Relaxed surfaces of Zr2Al3 (Fdd2)

Miller indices refer to the conventional cell with roughly a = 9.6 Å, b = 13.9 Å, c = 5.6 Å. A slab's termination, or an adsorbate's site, needn't be the most stable one. Unless it was free, the lattice is the bulk crystal's, which may come from another functional.

A (100) slab (12 Al and 8 Zr atoms), relaxed in RPBE:
20
Lattice="5.6271 0 0 -2.8136 7.0191 0 0 0 23.587" pbc="T T F"
Al 2.721 1.691 7.513
Zr -0.057 2.692 7.667
Al -2.023 6.971 8.211
Al 0.098 5.414 8.659
Zr 2.859 4.218 8.847
Zr 4.235 0.774 9.915
Al 1.468 1.895 9.95
Al -0.602 3.53 10.58
Al 1.466 5.138 11.217
Zr -1.378 6.281 11.236
Al 0.059 1.629 12.37
Zr 2.843 2.772 12.351
Al 3.619 0.02 13.007
Al 2.875 5.405 13.637
Zr 0.015 4.283 13.672
Zr 1.453 0.709 14.74
Al 4.319 1.905 14.928
Al 2.197 3.462 15.376
Zr 1.349 6.201 15.92
Al -1.5 5.201 16.074

A (100) slab with OH added as an adsorbate (24 Al, 1 H, 1 O and 16 Zr atoms), relaxed in RPBE with the first 20 atoms held:
42
Lattice="2.8136 7.0191 0 -8.4407 7.0191 0 0 0 23.587" pbc="T T F"
Al -5.72 8.71 6.263
Al -0.093 8.71 6.263
Zr -0.057 2.692 6.417
Zr -2.871 9.711 6.417
Al -7.651 6.971 6.961
Al -2.023 6.971 6.961
Al -5.529 5.414 7.409
Al 0.098 5.414 7.409
Zr -2.768 4.218 7.597
Zr -5.581 11.238 7.597
Zr -4.206 7.793 8.665
Zr 1.422 7.793 8.665
Al -6.973 8.914 8.7
Al -1.345 8.914 8.7
Al -0.602 3.53 9.33
Al -3.415 10.549 9.33
Al -4.161 5.138 9.967
Al 1.466 5.138 9.967
Zr -7.005 6.281 9.986
Zr -1.378 6.281 9.986
Al 0.067 1.623 11.132
Zr -2.783 2.769 11.111
Al -2.752 8.66 11.11
Zr -5.594 9.79 11.098
Al -4.812 7.045 11.745
Al 0.809 7.037 11.755
Zr -0.018 4.289 12.4
Al -2.761 5.411 12.37
Zr -2.781 11.302 12.434
Al -5.574 12.416 12.397
Zr -6.959 7.711 13.493
Zr -1.378 7.735 13.462
Al -1.278 1.865 13.693
Al -4.132 8.933 13.671
Al -3.355 3.47 14.116
Al -6.272 10.462 14.098
Zr -4.28 6.214 14.668
Zr 1.269 6.145 14.762
Al -4.342 12.205 14.827
Al -1.486 5.253 14.956
O -0.106 5.363 16.319
H 0.159 4.545 16.775

A (100) slab with OH added as an adsorbate (24 Al, 1 H, 1 O and 16 Zr atoms), relaxed in RPBE with the first 20 atoms held:
42
Lattice="2.8136 7.0191 0 -8.4407 7.0191 0 0 0 23.587" pbc="T T F"
Al -5.72 8.71 6.263
Al -0.093 8.71 6.263
Zr -0.057 2.692 6.417
Zr -2.871 9.711 6.417
Al -7.651 6.971 6.961
Al -2.023 6.971 6.961
Al -5.529 5.414 7.409
Al 0.098 5.414 7.409
Zr -2.768 4.218 7.597
Zr -5.581 11.238 7.597
Zr -4.206 7.793 8.665
Zr 1.422 7.793 8.665
Al -6.973 8.914 8.7
Al -1.345 8.914 8.7
Al -0.602 3.53 9.33
Al -3.415 10.549 9.33
Al -4.161 5.138 9.967
Al 1.466 5.138 9.967
Zr -7.005 6.281 9.986
Zr -1.378 6.281 9.986
Al 0.062 1.613 11.134
Zr -2.785 2.757 11.105
Al -2.756 8.65 11.114
Zr -5.602 9.796 11.115
Al -4.812 7.044 11.764
Al 0.793 7.03 11.755
Zr 0.012 4.257 12.411
Al -2.746 5.396 12.371
Zr -2.79 11.302 12.412
Al -5.569 12.436 12.41
Zr -6.967 7.729 13.514
Zr -1.385 7.734 13.49
Al -1.31 1.885 13.673
Al -4.121 8.946 13.691
Al -3.426 3.463 14.11
Al -6.251 10.495 14.138
Zr -4.242 6.213 14.671
Al -1.485 5.171 14.779
Al -4.253 12.171 14.794
Zr 1.393 6.232 14.953
O 1.303 6.433 16.882
H 1.484 6.366 17.826

A (100) slab with OH added as an adsorbate (24 Al, 1 H, 1 O and 16 Zr atoms), relaxed in RPBE with the first 20 atoms held:
42
Lattice="2.8136 7.0191 0 -8.4407 7.0191 0 0 0 23.587" pbc="T T F"
Al -5.72 8.71 6.263
Al -0.093 8.71 6.263
Zr -0.057 2.692 6.417
Zr -2.871 9.711 6.417
Al -7.651 6.971 6.961
Al -2.023 6.971 6.961
Al -5.529 5.414 7.409
Al 0.098 5.414 7.409
Zr -2.768 4.218 7.597
Zr -5.581 11.238 7.597
Zr -4.206 7.793 8.665
Zr 1.422 7.793 8.665
Al -6.973 8.914 8.7
Al -1.345 8.914 8.7
Al -0.602 3.53 9.33
Al -3.415 10.549 9.33
Al -4.161 5.138 9.967
Al 1.466 5.138 9.967
Zr -7.005 6.281 9.986
Zr -1.378 6.281 9.986
Al 0.082 1.627 11.144
Zr -2.779 2.774 11.104
Al -2.764 8.653 11.129
Zr -5.601 9.787 11.098
Al -4.848 7.062 11.772
Al 0.797 7.051 11.751
Zr -0.08 4.331 12.363
Al -2.77 5.446 12.371
Zr -2.767 11.332 12.409
Al -5.646 12.358 12.363
Zr -1.366 7.745 13.495
Zr -7.01 7.516 13.639
Al -4.136 9.007 13.62
Al -1.253 1.876 13.696
Al -3.353 3.475 14.092
Al -6.637 10.32 14.147
Zr 1.301 6.174 14.637
Zr -4.283 6.226 14.689
Al -4.451 11.686 14.665
Al -1.493 5.234 14.839
O -5.947 7.167 15.669
H -5.799 8.036 16.086
